Relaxed structures from a DFT study of the aqueous cleavage of the Si-O bond of Si(OH)3-OB(OH)2 (a cluster model of borosilicate glass) by H3PO4; 3 further explicit waters

They can include metastable forms and fragments. Learned potentials proposed many of the starting structures.

The reactants' complex (1 B, 14 H, 13 O, 1 P and 1 Si atoms, singlet), relaxed in B3LYP-D4 in a continuum of water:
30
pbc="F F F"
O 3.09 2.884 0.321
B 2.368 1.731 0.152
O 2.45 0.808 1.157
O 1.618 1.559 -0.986
Si 0.657 0.581 -1.862
O 1.062 -0.989 -1.695
O -0.864 0.887 -1.331
O 0.728 0.982 -3.439
O -0.39 -0.691 3.276
P -0.595 -0.867 1.74
O -1.234 0.496 1.263
O -1.671 -1.992 1.667
O 0.653 -1.182 0.973
O 1.464 1.038 3.781
O -2.839 -0.658 -2.259
O -2.19 -2.847 -0.685
H 3.001 3.495 -0.425
H 1.861 0.019 1.045
H 0.953 -1.306 -0.766
H -1.612 0.36 -1.726
H 1.526 0.779 -3.951
H 0.322 0.002 3.524
H -1.125 0.697 0.285
H -2.418 -2.09 -1.277
H 1.905 1.121 2.906
H 1.102 1.919 3.97
H -2.816 -0.826 -3.216
H -3.732 -0.321 -2.081
H -1.874 -2.341 0.719
H -1.4 -3.251 -1.078

The products' complex (1 B, 14 H, 13 O, 1 P and 1 Si atoms, singlet), relaxed in B3LYP-D4 in a continuum of water:
30
pbc="F F F"
O -1.352 0.302 -2.349
B -0.442 1.178 -2.891
O -0.135 0.975 -4.212
O 0.194 2.173 -2.19
Si 1.868 -0.133 0.437
O 2.329 0.674 -0.895
O 3.13 -0.392 1.424
O 1.225 -1.591 0.146
O -1.109 1.701 2.628
P -0.655 1.477 1.157
O -1.608 0.416 0.475
O 0.754 0.785 1.266
O -0.644 2.719 0.353
O -1.212 -0.511 3.913
O -1.179 -1.939 1.534
O 0.048 -2.159 -2.125
H -1.514 0.407 -1.389
H 0.5 1.621 -4.555
H 1.693 1.239 -1.383
H 3.618 0.361 1.791
H 0.827 -1.802 -0.756
H -0.18 2.397 -1.302
H -1.579 -0.519 0.864
H -0.503 -1.368 -2.313
H -1.169 -1.16 3.172
H -1.139 0.843 3.203
H -0.295 -2.06 1.118
H -1.702 -2.725 1.312
H 0.65 -2.232 -2.882
H -0.419 -0.675 4.448

An intermediate (1 B, 14 H, 13 O, 1 P and 1 Si atoms, singlet), relaxed in B3LYP-D4 in a continuum of water:
30
pbc="F F F"
O 1.524 -0.229 4.632
B 0.624 -0.476 3.613
O -0.694 -0.713 3.932
O 1.1 -0.475 2.341
Si 0.44 -0.577 0.752
O -1.069 -1.039 1.287
O 1.574 -1.705 0.255
O 0.731 1.064 0.429
O -1.36 0.32 -3.068
P -0.042 -0.033 -2.352
O 0.81 1.276 -2.161
O 0.679 -0.978 -3.339
O -0.256 -0.666 -0.989
O 2.295 -2.536 -2.196
O -2.76 2.135 -2.072
O -1.636 2.601 0.315
H 1.112 -0.254 5.508
H -1.189 -0.889 3.104
H -1.746 -1.154 0.605
H 2.188 -1.956 0.961
H 1.254 1.513 1.111
H -1.944 1.099 -2.658
H 0.938 1.449 -1.181
H 1.367 -1.645 -2.916
H -2.188 2.283 1.046
H 2.064 -2.316 -1.253
H -2.364 2.339 -1.177
H -2.689 2.956 -2.585
H -0.811 2.071 0.372
H 2.047 -3.466 -2.318
